Relaxed point defects in SrSmAlO4 (Cmcm)

Each is one defect in a periodic cell, named by the atoms that it adds and removes. Nearby atoms may have rearranged, and its site needn't be the most stable one. Unless it was free, the lattice is the bulk crystal's, which may come from another functional.

Sm in place of one O atom (Al12O47Sm13Sr12, charge +1), loosely relaxed in r2SCAN:
84
Lattice="0 0 -10.4806 7.855 6.1892 -5.2403 7.855 -6.1892 -5.2403" pbc="T T T"
O 11.698 3.139 -18.225
Al 10.564 -3.006 -17.078
Sr 13.154 -1.228 -17.057
O 10.493 -0.961 -16.995
O 13.013 1.193 -16.927
Sm 10.459 1.442 -16.928
O 9.207 -3.025 -15.758
O 9.21 3.126 -15.678
Sm 10.498 -1.394 -14.491
O 7.686 -1.159 -14.504
O 13.014 -1.153 -14.47
O 10.49 0.993 -14.486
Al 7.836 -3.006 -14.436
Sr 7.848 1.309 -14.398
Sr 13.135 1.272 -14.396
Al 10.564 3.057 -14.344
Sm 8.246 4.723 -14.028
O 11.692 -3.127 -13.198
O 6.491 -3.075 -13.116
O 9.103 -3.117 -13.148
O 6.574 3.162 -13.093
O 9.261 2.983 -12.996
O 11.842 3.017 -13.011
Sr 12.84 -1.395 -12.035
O 10.406 -0.976 -11.851
O 5.218 -0.948 -11.863
O 2.71 1.212 -11.887
Sm 5.247 1.425 -11.858
Al 10.427 -3.203 -11.848
Sr 7.834 -1.272 -11.81
O 7.797 1.128 -11.776
Sm 7.853 -4.817 -11.749
Al 5.228 -3.06 -11.729
Sr 2.593 -1.232 -11.716
O 12.869 1.004 -11.726
Sm 10.486 1.362 -11.687
Al 7.873 2.991 -11.718
O 7.965 5.167 -11.666
O 6.553 -3.047 -10.473
O 9.181 -3.042 -10.511
O 3.978 3.087 -10.542
O 6.564 3.081 -10.458
O 3.975 -3.033 -10.398
Sm 14.568 -0.002 -10.361
O 9.201 3.068 -10.437
O 7.916 -5.154 -9.245
Al 7.863 -2.989 -9.211
Sm 10.466 -1.353 -9.245
O 12.769 -1.028 -9.241
O 10.419 0.984 -9.178
Sr 2.638 1.266 -9.224
Al 5.234 3.097 -9.21
Sm 7.886 4.813 -9.199
Sm 5.244 -1.394 -9.057
O 7.795 -1.116 -9.15
O 5.225 0.97 -9.122
Sr 7.838 1.294 -9.124
Al 10.447 3.192 -9.105
O 2.748 -1.182 -9.014
Sr 12.833 1.398 -8.863
O 9.242 -3 -7.934
O 11.827 -3.031 -7.921
O 6.593 -3.15 -7.809
O 6.48 3.087 -7.836
O 9.141 3.053 -7.826
O 7.893 5.226 -6.922
Sm 8.245 -4.703 -6.824
Sr 7.85 -1.239 -6.564
O 2.541 1.117 -6.574
Sm 5.282 1.374 -6.582
Al 5.291 -3.336 -6.482
Sr 2.735 -1.305 -6.451
O 5.309 -0.959 -6.506
Al 7.843 3.174 -6.533
O 7.71 1.227 -6.435
O 3.986 3.046 -5.34
O 6.663 -3.58 -5.235
O 6.63 3.55 -5.187
O 4.023 -3.053 -5.127
O 5.298 1.02 -3.956
Sr 2.707 1.325 -4.006
Al 5.265 3.303 -3.969
Sm 5.23 -1.318 -3.856
O 2.605 -1.111 -3.89

Sm in place of one O atom (Al12O47Sm13Sr12, charge +3), loosely relaxed in r2SCAN:
84
Lattice="0 0 -10.4806 7.855 6.1892 -5.2403 7.855 -6.1892 -5.2403" pbc="T T T"
O 11.653 2.949 -18.204
Al 10.554 -3.24 -17.074
O 13.312 1.212 -17.112
Sr 13.12 -1.239 -17.047
O 10.562 -0.927 -17.03
Sm 10.496 1.383 -16.874
O 9.23 -3.173 -15.767
O 9.153 3.043 -15.676
O 11.817 3.047 -15.663
Sm 10.537 -1.4 -14.49
Al 7.936 -3.35 -14.45
O 13.098 -1.116 -14.421
Sr 13.127 1.299 -14.397
Sm 7.873 4.824 -14.366
O 7.828 -5.175 -14.277
O 10.528 1.011 -14.348
Sr 7.982 1.462 -14.279
Al 10.516 3.147 -14.347
O 6.478 -2.628 -13.392
O 11.772 -3.068 -13.151
O 9.139 -3.056 -13.139
O 3.989 3.07 -13.132
O 6.582 3.194 -13.097
O 9.205 3.098 -13.045
O 2.672 1.076 -11.868
Al 5.262 -3.126 -11.765
Al 10.49 -3.121 -11.838
Sr 7.904 -1.273 -11.789
Sr 13.127 -1.244 -11.797
O 10.506 -0.993 -11.764
O 7.756 1.143 -11.809
O 13.053 1.212 -11.762
Sm 5.302 1.419 -11.761
Sm 10.562 1.372 -11.805
Al 7.873 3.088 -11.753
Sm 7.906 -4.878 -11.722
O 7.909 5.188 -11.745
Sr 2.418 -1.316 -11.603
O 5.105 -1.011 -11.638
O 6.617 -3.066 -10.579
O 9.21 -3.123 -10.535
O 9.17 3.023 -10.464
O 3.978 3.07 -10.522
O 6.565 3.112 -10.457
Al 7.896 -3.063 -9.262
Sm 10.579 -1.373 -9.285
O 7.938 -1.156 -9.269
O 10.505 0.972 -9.297
O 7.873 -5.196 -9.211
Sm 5.269 -1.404 -9.182
O 13.042 -1.078 -9.192
Sr 7.802 1.249 -9.217
Sr 2.687 1.259 -9.19
Sr 13.107 1.35 -9.184
Al 5.246 3.198 -9.19
O 2.548 -1.152 -9.145
O 5.24 0.954 -9.138
Al 10.37 2.853 -9.139
Sm 7.836 4.778 -9.127
O 6.594 -3.108 -7.943
O 9.259 -3.128 -7.948
O 3.958 -3.031 -7.808
O 9.111 2.853 -7.78
O 6.527 3.068 -7.833
Sr 8.162 -1.331 -6.907
Sm 7.895 -4.785 -6.713
O 5.414 -0.991 -6.699
Sm 5.183 1.442 -6.696
O 2.68 1.133 -6.593
O 7.839 5.279 -6.567
Al 5.281 -3.079 -6.542
Sr 2.628 -1.303 -6.516
Al 7.803 2.906 -6.5
O 7.621 1 -6.354
O 6.74 -3.075 -5.373
O 3.986 3.063 -5.271
O 6.57 3.144 -5.193
O 3.978 -2.95 -5.104
Sm 6.595 -0.869 -4.722
Sr 2.613 1.355 -3.99
Al 5.271 3.252 -3.933
O 2.27 -1.154 -3.793
O 5.356 0.828 -3.756
Sm 4.359 -1.252 -3.358

Sm in place of one O atom (Al12O47Sm13Sr12, charge +5), loosely relaxed in r2SCAN:
84
Lattice="0 0 -10.4806 7.855 6.1892 -5.2403 7.855 -6.1892 -5.2403" pbc="T T T"
O 11.702 2.91 -18.182
Al 10.547 -3.257 -17.13
Sr 13.145 -1.317 -17.087
O 10.588 -1.004 -17.072
O 13.18 1.059 -16.952
Sm 10.47 1.349 -16.904
O 9.104 -3.131 -15.833
O 11.761 3.024 -15.633
O 9.083 3.103 -15.592
Sm 10.66 -1.381 -14.623
O 13.085 -1.147 -14.458
O 7.836 -5.087 -14.398
Al 7.839 -3.23 -14.42
O 10.476 0.909 -14.393
Sr 13.112 1.254 -14.33
Al 10.525 3.178 -14.324
Sm 7.917 4.861 -14.342
Sr 8.11 1.436 -14.126
O 9.089 -2.595 -13.299
O 11.661 -2.944 -13.24
O 6.657 3.117 -13.171
O 6.529 -3.113 -13.046
O 9.268 3.109 -12.995
Al 10.325 -2.91 -11.884
O 2.602 1.073 -11.856
Sr 13.117 -1.228 -11.809
Sm 5.275 1.367 -11.775
O 7.913 5.188 -11.808
Sm 7.825 -4.863 -11.701
Sr 2.544 -1.353 -11.683
Sr 7.764 -1.271 -11.673
O 5.175 -1.035 -11.652
O 7.899 1.148 -11.749
Sm 10.464 1.391 -11.663
Al 7.897 3.113 -11.749
Al 5.235 -3.303 -11.649
O 10.5 -0.959 -11.633
O 13.39 1.202 -11.586
O 9.083 -3.101 -10.58
O 3.954 3.057 -10.58
O 11.75 -3.098 -10.548
O 6.586 3.126 -10.505
O 6.508 -3.157 -10.379
O 9.188 3.089 -10.428
Sm 10.551 -1.415 -9.273
O 13.235 -1.202 -9.283
O 5.19 1.066 -9.252
Sr 2.577 1.283 -9.295
Al 5.266 3.178 -9.286
Al 7.866 -3.074 -9.198
Sm 5.212 -1.377 -9.183
O 7.843 -1.166 -9.205
O 10.481 0.987 -9.226
Sr 7.832 1.258 -9.171
O 7.893 -5.27 -9.123
O 2.645 -1.133 -9.115
Sr 13.077 1.19 -9.085
Al 10.419 2.98 -9.097
Sm 7.895 4.725 -9.128
O 9.299 -3.15 -8.016
O 6.495 3.058 -7.858
O 3.995 -3.136 -7.769
O 9.114 3.003 -7.789
O 6.652 -3.091 -7.725
Sr 8.23 -1.445 -6.875
Sm 4.805 1.657 -6.937
O 5.099 -0.701 -6.835
O 2.456 1.286 -6.755
Sm 7.947 -4.932 -6.688
Al 5.292 -3.18 -6.489
Sr 2.638 -1.264 -6.496
O 8.091 0.97 -6.467
Al 7.815 2.976 -6.493
O 7.803 5.09 -6.462
Sm 6.445 -0.006 -5.37
O 6.431 2.566 -5.299
O 4.034 -3.101 -5.139
O 6.641 -2.282 -5.013
Sr 2.648 1.245 -4.009
Al 5.293 3.146 -3.982
O 2.597 -1.232 -3.81
O 5.314 0.692 -3.636
Sm 4.882 -1.595 -3.464
O 4.023 3.005 -2.695

Sm in place of one O atom (Al12O47Sm13Sr12, charge -1), loosely relaxed in r2SCAN:
84
Lattice="0 0 -10.4806 7.855 6.1892 -5.2403 7.855 -6.1892 -5.2403" pbc="T T T"
O 11.711 3.105 -18.253
Al 10.557 -2.978 -17.072
Sr 13.162 -1.228 -17.068
O 10.503 -0.963 -17.085
Sm 10.41 1.408 -16.969
O 13.107 1.187 -16.946
O 9.186 -3.015 -15.801
O 11.788 -3.007 -15.743
O 9.175 3.13 -15.66
Al 7.802 -3.021 -14.477
O 10.507 0.999 -14.486
Sm 10.392 -1.382 -14.424
O 8.023 -1.097 -14.371
O 13.174 -1.143 -14.425
Sr 7.832 1.304 -14.416
Sr 13.149 1.274 -14.378
Al 10.562 3.015 -14.356
Sm 8.263 4.729 -14.019
O 11.724 -3.099 -13.162
O 9.127 -3.15 -13.141
O 6.504 -3.024 -13.07
O 3.993 3.137 -13.13
O 6.595 3.157 -13.121
O 9.276 2.958 -12.985
O 11.852 3.004 -13.035
Sr 12.933 -1.384 -11.971
Sm 7.805 -4.806 -11.775
Al 10.42 -3.193 -11.828
Sr 7.839 -1.283 -11.803
O 5.195 -0.978 -11.808
O 10.439 -0.966 -11.841
O 7.791 1.111 -11.772
O 2.767 1.196 -11.833
Sm 5.213 1.398 -11.813
Al 5.221 -3.073 -11.717
Sr 2.564 -1.262 -11.708
Sm 10.515 1.375 -11.677
Al 7.862 2.955 -11.732
O 7.968 5.197 -11.66
O 12.963 1.081 -11.645
O 9.143 -3.062 -10.519
O 11.757 -3.103 -10.522
O 6.533 3.086 -10.508
O 3.937 -3.08 -10.433
O 6.522 -3.039 -10.429
O 9.148 3.061 -10.43
Sm 14.713 0.031 -10.301
O 7.885 -5.18 -9.262
O 12.844 -1.071 -9.25
O 5.187 1.007 -9.292
Al 7.854 -3.009 -9.182
Sm 10.486 -1.368 -9.224
O 10.441 0.979 -9.209
Sr 2.611 1.283 -9.222
Al 5.228 3.118 -9.221
Sm 7.841 4.807 -9.198
Sm 5.212 -1.355 -9.091
O 7.833 -1.127 -9.141
Sr 7.829 1.274 -9.14
Al 10.427 3.17 -9.124
O 2.771 -1.19 -9.034
Sr 12.92 1.417 -8.924
O 9.256 -3.044 -7.937
O 6.491 2.983 -7.883
O 6.616 -3.171 -7.774
O 9.161 3.04 -7.839
O 7.842 5.056 -6.878
O 5.212 -0.828 -6.767
Sm 8.259 -4.759 -6.726
Sr 7.824 -1.241 -6.563
O 2.631 1.126 -6.56
Sm 5.207 1.431 -6.567
Al 5.286 -3.243 -6.483
Sr 2.707 -1.289 -6.472
O 7.922 1.16 -6.499
Al 7.836 3.106 -6.547
O 6.49 3.091 -5.289
O 3.91 -3.063 -5.181
O 6.412 -2.714 -5.173
Sr 2.665 1.308 -3.973
Al 5.264 3.253 -3.964
O 2.628 -1.123 -3.886
O 5.25 0.95 -3.922
Sm 5.149 -1.354 -3.818

Sm in place of one O atom (Al12O47Sm13Sr12, charge +2, atomic moments summing to 0.6 μB), loosely relaxed in r2SCAN:
84
Lattice="0 0 -10.4806 7.855 6.1892 -5.2403 7.855 -6.1892 -5.2403" pbc="T T T"
O 11.696 3.143 -18.223
Al 10.567 -3 -17.076
Sr 13.148 -1.241 -17.035
O 10.502 -0.962 -16.986
O 13.031 1.191 -16.936
Sm 10.466 1.437 -16.926
O 9.201 -3.025 -15.76
O 9.203 3.117 -15.671
Sm 10.499 -1.394 -14.497
O 7.679 -1.156 -14.504
O 13.009 -1.159 -14.471
O 10.497 0.996 -14.488
Al 7.831 -2.991 -14.442
Sr 7.854 1.287 -14.392
Sr 13.14 1.272 -14.403
Al 10.574 3.037 -14.346
Sm 8.235 4.66 -14.032
O 9.098 -3.132 -13.154
O 11.688 -3.142 -13.2
O 6.492 -3.079 -13.122
O 6.588 3.147 -13.089
O 9.264 2.975 -12.989
O 11.846 3.007 -13.01
Sr 12.816 -1.416 -12.065
O 10.407 -0.971 -11.853
O 5.215 -0.943 -11.875
O 2.678 1.215 -11.888
Al 10.425 -3.204 -11.85
Sr 7.835 -1.268 -11.813
O 7.81 1.123 -11.766
Sm 5.247 1.423 -11.843
Sm 7.862 -4.805 -11.739
Al 5.233 -3.058 -11.731
Sr 2.602 -1.238 -11.725
O 12.919 0.999 -11.729
Sm 10.483 1.363 -11.68
Al 7.873 2.973 -11.703
O 7.95 5.172 -11.69
O 6.554 -3.039 -10.476
O 9.177 -3.044 -10.519
O 3.976 3.076 -10.539
O 6.565 3.079 -10.452
O 3.977 -3.033 -10.402
Sm 14.509 -0.034 -10.4
O 9.197 3.074 -10.43
Sm 10.482 -1.358 -9.251
O 7.919 -5.147 -9.248
Al 7.865 -2.96 -9.223
O 7.805 -1.103 -9.157
O 12.839 -1.024 -9.204
O 10.429 0.983 -9.173
Sr 2.632 1.264 -9.222
Al 5.234 3.082 -9.208
Sm 7.885 4.815 -9.19
Sm 5.245 -1.394 -9.061
O 5.222 0.969 -9.123
Sr 7.844 1.293 -9.121
Al 10.443 3.201 -9.102
O 2.709 -1.195 -9.017
Sr 12.828 1.427 -8.861
O 9.252 -2.979 -7.945
O 11.834 -3.029 -7.914
O 6.602 -3.136 -7.815
O 6.483 3.094 -7.83
O 9.132 3.084 -7.814
O 7.876 5.303 -6.876
Sm 8.231 -4.654 -6.848
Sr 7.854 -1.227 -6.566
O 2.554 1.118 -6.567
Sm 5.263 1.365 -6.58
Al 5.295 -3.309 -6.481
Sr 2.727 -1.304 -6.451
O 5.305 -0.974 -6.508
Al 7.836 3.128 -6.522
O 7.71 1.221 -6.437
O 3.979 3.072 -5.333
O 6.665 -3.589 -5.238
O 6.628 3.549 -5.191
O 4.019 -3.06 -5.128
O 5.3 1.048 -3.974
Sr 2.707 1.327 -4.005
Al 5.27 3.265 -3.966
Sm 5.223 -1.306 -3.857
O 2.606 -1.106 -3.888

Sm in place of one O atom (Al12O47Sm13Sr12, charge +4, atomic moments summing to 0.5 μB), loosely relaxed in r2SCAN:
84
Lattice="0 0 -10.4806 7.855 6.1892 -5.2403 7.855 -6.1892 -5.2403" pbc="T T T"
O 11.704 2.933 -18.199
Al 10.537 -3.225 -17.11
Sr 13.129 -1.302 -17.076
O 10.558 -0.997 -17.047
O 13.172 1.08 -16.974
Sm 10.469 1.351 -16.912
O 9.103 -3.105 -15.816
O 11.779 3.041 -15.643
O 9.112 3.106 -15.605
Sm 10.584 -1.386 -14.555
O 7.818 -5.106 -14.442
Al 7.813 -3.227 -14.449
O 13.088 -1.132 -14.444
O 10.515 0.942 -14.362
Sm 7.892 4.851 -14.352
Sr 13.115 1.268 -14.335
Al 10.54 3.194 -14.326
Sr 8.145 1.458 -14.107
O 11.684 -2.965 -13.223
O 9.1 -2.804 -13.245
O 6.522 -3.099 -13.075
O 6.637 3.108 -13.147
O 9.271 3.14 -12.991
Al 10.364 -2.97 -11.864
Sr 13.108 -1.242 -11.811
O 2.61 1.096 -11.833
Sm 5.26 1.369 -11.776
O 7.902 5.208 -11.816
Sm 7.844 -4.832 -11.743
Al 5.241 -3.275 -11.672
Sr 2.556 -1.337 -11.694
Sr 7.797 -1.273 -11.728
O 5.188 -1.035 -11.683
O 10.48 -0.976 -11.675
O 7.903 1.162 -11.735
Sm 10.489 1.406 -11.684
Al 7.885 3.122 -11.741
O 13.334 1.196 -11.633
O 9.114 -3.123 -10.56
O 3.94 3.076 -10.553
O 11.765 -3.097 -10.542
O 6.568 3.132 -10.495
O 6.535 -3.147 -10.419
O 9.164 3.103 -10.422
Sm 10.515 -1.418 -9.266
O 13.257 -1.2 -9.281
Sr 2.568 1.299 -9.274
Al 5.253 3.203 -9.264
Al 7.874 -3.087 -9.207
Sm 5.228 -1.388 -9.169
O 7.895 -1.173 -9.226
O 5.188 1.038 -9.24
O 10.474 0.977 -9.22
Sr 7.832 1.26 -9.171
O 7.897 -5.271 -9.125
O 2.665 -1.12 -9.126
Sr 13.074 1.202 -9.111
Al 10.407 2.994 -9.103
Sm 7.885 4.739 -9.121
O 9.282 -3.148 -7.99
O 6.5 3.06 -7.853
O 4.001 -3.108 -7.773
O 6.643 -3.104 -7.784
O 9.12 3.017 -7.789
Sr 8.178 -1.449 -6.86
Sm 4.861 1.588 -6.918
O 5.182 -0.777 -6.784
Sm 7.915 -4.908 -6.679
O 2.518 1.241 -6.71
Al 5.31 -3.14 -6.476
Sr 2.648 -1.265 -6.498
O 8.064 1 -6.502
Al 7.823 2.971 -6.496
O 7.807 5.107 -6.467
Sm 6.53 0.016 -5.254
O 6.459 2.603 -5.278
O 3.967 -3.12 -5.155
O 6.533 -2.509 -5.124
Sr 2.654 1.25 -3.982
Al 5.283 3.137 -3.972
O 2.602 -1.222 -3.816
O 5.231 0.751 -3.657
Sm 4.898 -1.6 -3.519
O 4.003 3.053 -2.681

Sm in place of one Sr atom (Al12O48Sm13Sr11, charge +1), relaxed in r2SCAN:
84
Lattice="0 0 -10.4806 7.855 6.1892 -5.2403 7.855 -6.1892 -5.2403" pbc="T T T"
O 10.487 -0.963 -17.052
Sm 10.485 1.391 -17.05
Al 10.472 -3.142 -17.036
Sr 13.092 -1.278 -17.034
O 13.115 1.146 -17.045
O 9.158 -3.057 -15.718
O 11.779 -3.092 -15.723
O 9.138 3.058 -15.696
O 11.765 3.072 -15.724
O 7.851 -5.205 -14.405
Al 7.853 -3.005 -14.414
Sm 10.476 -1.401 -14.418
O 13.111 -1.142 -14.414
O 7.863 -1.026 -14.414
O 10.373 0.956 -14.405
Sm 7.851 1.331 -14.418
Sr 13.097 1.282 -14.416
Al 10.471 3.158 -14.414
Sm 7.852 4.837 -14.416
O 9.159 -3.054 -13.109
O 11.778 -3.085 -13.105
O 6.547 -3.049 -13.11
O 3.94 3.076 -13.103
O 6.568 3.064 -13.132
O 9.139 3.059 -13.13
O 11.767 3.078 -13.104
O 7.845 1.134 -11.89
Sm 7.85 -4.789 -11.795
Al 5.235 -3.138 -11.79
Al 10.472 -3.141 -11.791
Sr 2.613 -1.279 -11.788
Sr 7.854 -1.279 -11.778
Sr 13.092 -1.278 -11.788
O 5.218 -0.968 -11.765
O 10.485 -0.963 -11.76
O 2.597 1.144 -11.787
O 13.106 1.146 -11.787
Sm 5.221 1.388 -11.78
Sm 10.489 1.39 -11.782
Al 7.852 3.05 -11.795
O 7.854 5.204 -11.807
O 6.543 -3.094 -10.481
O 9.162 -3.099 -10.483
O 6.543 3.072 -10.493
O 9.162 3.07 -10.493
O 7.853 -5.237 -9.164
Al 7.854 -3.034 -9.173
Sm 5.235 -1.392 -9.174
Sm 10.469 -1.39 -9.176
O 2.591 -1.143 -9.173
O 7.858 -1.13 -9.174
O 13.114 -1.142 -9.173
O 5.233 0.965 -9.167
O 10.471 0.969 -9.163
Sr 2.608 1.286 -9.176
Sr 7.852 1.281 -9.175
Sr 13.097 1.286 -9.175
Al 5.235 3.146 -9.174
Al 10.47 3.142 -9.173
Sm 7.85 4.797 -9.176
O 6.545 -3.093 -7.864
O 9.165 -3.093 -7.865
O 6.544 3.074 -7.855
O 9.16 3.078 -7.854
Sm 7.854 -4.789 -6.553
Al 5.235 -3.138 -6.556
Sr 2.612 -1.279 -6.553
Sr 7.854 -1.279 -6.565
O 5.22 -0.968 -6.577
O 2.605 1.145 -6.564
Sm 5.217 1.39 -6.569
Al 7.852 3.053 -6.552
O 7.853 1.134 -6.462
O 7.852 5.202 -6.531
O 3.926 -3.093 -5.243
O 6.546 -3.053 -5.236
O 3.939 3.075 -5.242
O 6.565 3.058 -5.216
Sm 5.222 -1.403 -3.934
O 2.606 -1.144 -3.934
O 5.334 0.952 -3.926
Sr 2.609 1.281 -3.935
Al 5.234 3.161 -3.933
O 3.927 -3.091 -2.623

Al in place of one O atom (Al13O47Sm12Sr12, charge +1), loosely relaxed in r2SCAN:
84
Lattice="0 0 -10.4806 7.855 6.1892 -5.2403 7.855 -6.1892 -5.2403" pbc="T T T"
Al 10.443 -3.179 -17.023
Sr 13.099 -1.288 -17.037
O 13.111 1.162 -17.04
Sm 10.42 1.401 -17.025
O 10.421 -1.054 -16.85
O 9.158 3.115 -15.724
O 11.762 3.069 -15.721
O 9.049 -3.364 -15.617
Al 7.787 -4.929 -14.949
O 7.692 -1.011 -14.543
Sr 13.072 1.284 -14.45
Sm 10.621 -1.357 -14.431
O 13.02 -1.165 -14.442
O 10.492 0.976 -14.367
Sr 7.858 1.308 -14.427
Al 10.493 3.14 -14.402
Al 7.85 -2.712 -14.25
Sm 7.872 4.648 -14.309
O 3.914 -3.066 -13.08
O 11.788 -3.083 -13.083
O 6.509 -2.882 -13.05
O 9.203 -2.789 -13.08
O 6.535 3.081 -13.108
O 9.187 3.052 -13.097
O 2.553 1.137 -11.915
O 12.954 1.109 -11.879
Al 5.217 -3.114 -11.775
Al 10.475 -3.073 -11.788
Sr 2.583 -1.27 -11.78
Sr 13.147 -1.262 -11.778
O 7.801 1.147 -11.806
Sm 5.231 1.4 -11.822
Sm 10.524 1.38 -11.815
Al 7.859 3.014 -11.79
O 7.86 5.134 -11.847
Sm 7.861 -4.774 -11.703
Sr 7.83 -1.192 -11.713
O 5.174 -0.914 -11.659
O 10.532 -0.943 -11.641
O 6.532 -3.068 -10.455
O 9.151 -3.028 -10.464
O 3.904 3.01 -10.479
O 9.194 3.046 -10.495
O 6.523 3.066 -10.491
O 11.814 3.06 -10.46
O 7.848 -5.37 -9.348
Al 7.841 -2.862 -9.195
Sm 5.197 -1.382 -9.181
Sm 10.546 -1.403 -9.199
O 13.021 -1.156 -9.153
O 2.614 -1.143 -9.151
O 7.746 -1.066 -9.152
Sr 7.861 1.284 -9.166
Al 5.229 3.104 -9.166
Al 10.482 3.15 -9.166
Sm 7.863 4.697 -9.243
O 10.479 0.919 -9.063
O 5.214 0.958 -9.068
Sr 12.912 1.246 -9.084
Sr 2.733 1.259 -9.106
O 6.57 -3.126 -7.854
O 11.766 -3.083 -7.851
O 3.956 -3.045 -7.856
O 9.167 -3.027 -7.902
O 6.526 3.024 -7.883
O 9.195 3.01 -7.881
Sm 7.966 -4.943 -7.091
O 7.875 5.066 -6.957
Sr 2.62 -1.281 -6.554
O 2.482 1.192 -6.58
Sm 5.314 1.41 -6.558
Al 7.864 3.099 -6.606
Al 5.265 -3.241 -6.534
Sr 7.844 -1.291 -6.543
O 7.847 1.147 -6.539
O 5.297 -1.015 -6.393
O 3.946 3.046 -5.258
O 6.564 3.134 -5.242
O 6.635 -3.466 -5.126
O 2.635 -1.142 -3.96
Sr 2.655 1.293 -4.006
Sm 5.156 -1.342 -3.942
O 5.218 1.007 -3.89
Al 5.222 3.124 -3.93

Al in place of one O atom (Al13O47Sm12Sr12, charge +3), relaxed in r2SCAN:
84
Lattice="0 0 -10.4806 7.855 6.1892 -5.2403 7.855 -6.1892 -5.2403" pbc="T T T"
O 11.682 3.135 -18.237
Al 10.543 -2.986 -17.075
Sr 13.144 -1.257 -17.04
O 13.14 1.183 -16.98
Sm 10.436 1.38 -16.959
O 10.5 -0.983 -16.949
O 9.148 -3.1 -15.765
O 9.18 3.079 -15.685
Sm 10.457 -1.361 -14.469
O 10.511 0.993 -14.49
Al 7.829 -2.897 -14.426
O 13.156 -1.157 -14.443
O 8.048 -1.097 -14.367
Sr 7.866 1.235 -14.397
Sr 13.139 1.279 -14.403
Al 10.555 3.005 -14.355
Sm 8.048 4.514 -14.229
O 11.697 -3.093 -13.186
O 9.073 -3.275 -13.128
O 6.503 -3.038 -13.103
O 6.573 3.078 -13.099
O 11.83 2.902 -12.995
O 9.225 2.982 -13.021
Sr 12.938 -1.421 -11.969
O 2.668 1.219 -11.9
Al 10.429 -3.199 -11.842
Sr 7.837 -1.266 -11.804
O 5.196 -0.966 -11.813
O 10.439 -0.96 -11.819
Sm 5.186 1.392 -11.804
O 7.883 5.225 -11.788
Sm 7.778 -4.77 -11.703
Al 5.218 -3.051 -11.732
Sr 2.581 -1.258 -11.719
O 7.906 1.116 -11.746
Sm 10.398 1.392 -11.671
Al 7.847 2.959 -11.733
O 13.442 1.054 -11.517
O 9.146 -3.092 -10.526
O 6.539 -3.044 -10.454
O 11.788 -3.04 -10.521
O 3.947 3.096 -10.532
O 6.535 3.065 -10.488
O 3.96 -3.064 -10.411
Al 14.52 0.099 -10.408
O 9.14 3.125 -10.429
O 11.769 3.07 -10.425
O 13.456 -0.978 -9.413
Sm 10.414 -1.384 -9.278
O 7.897 -5.225 -9.189
Al 7.848 -2.927 -9.214
O 7.883 -1.096 -9.193
O 5.19 0.985 -9.175
O 10.429 0.953 -9.153
Sr 2.599 1.275 -9.224
Al 5.214 3.086 -9.212
Sm 7.778 4.779 -9.225
Sm 5.19 -1.373 -9.11
O 2.649 -1.21 -9.06
Sr 7.841 1.283 -9.139
Al 10.418 3.245 -9.116
Sr 12.86 1.464 -8.939
O 9.234 -2.967 -7.945
O 11.832 -2.893 -7.95
O 6.59 -3.091 -7.836
O 6.497 3.048 -7.845
O 9.082 3.261 -7.836
Sm 8.102 -4.602 -6.82
Sr 7.854 -1.231 -6.558
O 5.208 -0.966 -6.649
O 2.726 1.127 -6.551
O 8.003 1.123 -6.568
Sm 5.148 1.363 -6.609
Al 5.283 -3.128 -6.474
Sr 2.638 -1.291 -6.51
Al 7.83 2.957 -6.535
O 7.689 5.348 -6.339
O 6.555 2.979 -5.255
O 6.51 -2.892 -5.175
Sr 2.649 1.316 -3.985
Al 5.275 3.069 -3.984
Sm 5.132 -1.338 -3.864
O 2.713 -1.093 -3.918
O 5.216 1.017 -3.876

Al in place of one O atom (Al13O47Sm12Sr12, charge +5), loosely relaxed in r2SCAN:
84
Lattice="0 0 -10.4806 7.855 6.1892 -5.2403 7.855 -6.1892 -5.2403" pbc="T T T"
O 11.713 2.926 -18.194
Al 10.528 -3.29 -17.106
Sr 13.102 -1.308 -17.051
O 10.55 -0.972 -17.04
O 13.148 1.057 -16.939
Sm 10.514 1.369 -16.895
O 9.037 -3.16 -15.837
O 9.123 3.025 -15.685
O 11.797 3.041 -15.645
O 7.159 -1.488 -14.971
Sm 10.629 -1.387 -14.529
O 7.823 -5.086 -14.397
Al 7.897 -3.16 -14.374
O 13.029 -1.127 -14.432
O 10.416 0.92 -14.418
Sr 13.13 1.25 -14.359
Al 10.474 3.108 -14.365
Sr 7.893 1.369 -14.313
Sm 7.918 4.81 -14.316
O 11.748 -3 -13.156
O 9.174 -2.796 -13.214
O 6.508 -3.132 -13.109
O 4.021 2.91 -13.136
O 6.564 3.074 -13.124
O 9.174 3.091 -13.069
O 11.756 2.977 -13.049
Al 10.415 -3.013 -11.844
Sr 13.112 -1.178 -11.782
O 2.64 1.056 -11.8
O 7.875 1.133 -11.778
Al 7.865 3.078 -11.774
O 7.896 5.173 -11.816
Sm 7.874 -4.864 -11.748
Al 5.251 -3.327 -11.69
Sr 2.586 -1.344 -11.683
Sr 7.812 -1.289 -11.737
O 10.492 -0.966 -11.69
O 5.207 -0.947 -11.717
Sm 5.268 1.413 -11.669
Sm 10.351 1.355 -11.737
O 13.447 1.257 -11.587
O 9.128 -3.133 -10.571
O 11.784 -3.076 -10.515
O 3.916 3.064 -10.515
O 6.569 3.111 -10.467
O 9.199 3.078 -10.464
O 6.535 -3.126 -10.436
Sm 10.525 -1.377 -9.273
O 10.472 0.997 -9.282
O 7.888 -5.268 -9.195
Al 7.895 -3.087 -9.217
Sm 5.241 -1.395 -9.196
O 7.892 -1.176 -9.234
O 5.205 0.988 -9.199
Sr 2.6 1.267 -9.207
Al 5.251 3.209 -9.205
Sm 7.934 4.754 -9.169
O 2.608 -1.178 -9.126
O 13 -1.115 -9.142
Sr 7.798 1.245 -9.143
Sr 13.066 1.217 -9.101
Al 10.432 2.958 -9.108
O 9.292 -3.182 -7.993
O 6.521 3.108 -7.85
O 6.649 -3.103 -7.765
O 9.109 2.853 -7.774
Sr 8.221 -1.416 -6.855
Sm 7.968 -4.926 -6.714
O 5.32 -1.092 -6.67
O 2.563 1.202 -6.672
Sm 5.04 1.642 -6.742
Al 5.198 -3.154 -6.621
O 7.907 5.126 -6.618
Sr 2.664 -1.291 -6.506
Al 7.815 3.2 -6.517
O 7.396 0.817 -6.322
Al 6.332 -0.304 -5.475
O 6.539 3.183 -5.223
O 4.142 -3.052 -5.122
O 5.306 0.623 -4.382
Sr 2.676 1.235 -4.03
Al 5.252 3.273 -3.947
O 2.554 -1.266 -3.792
Sm 4.921 -1.518 -3.468
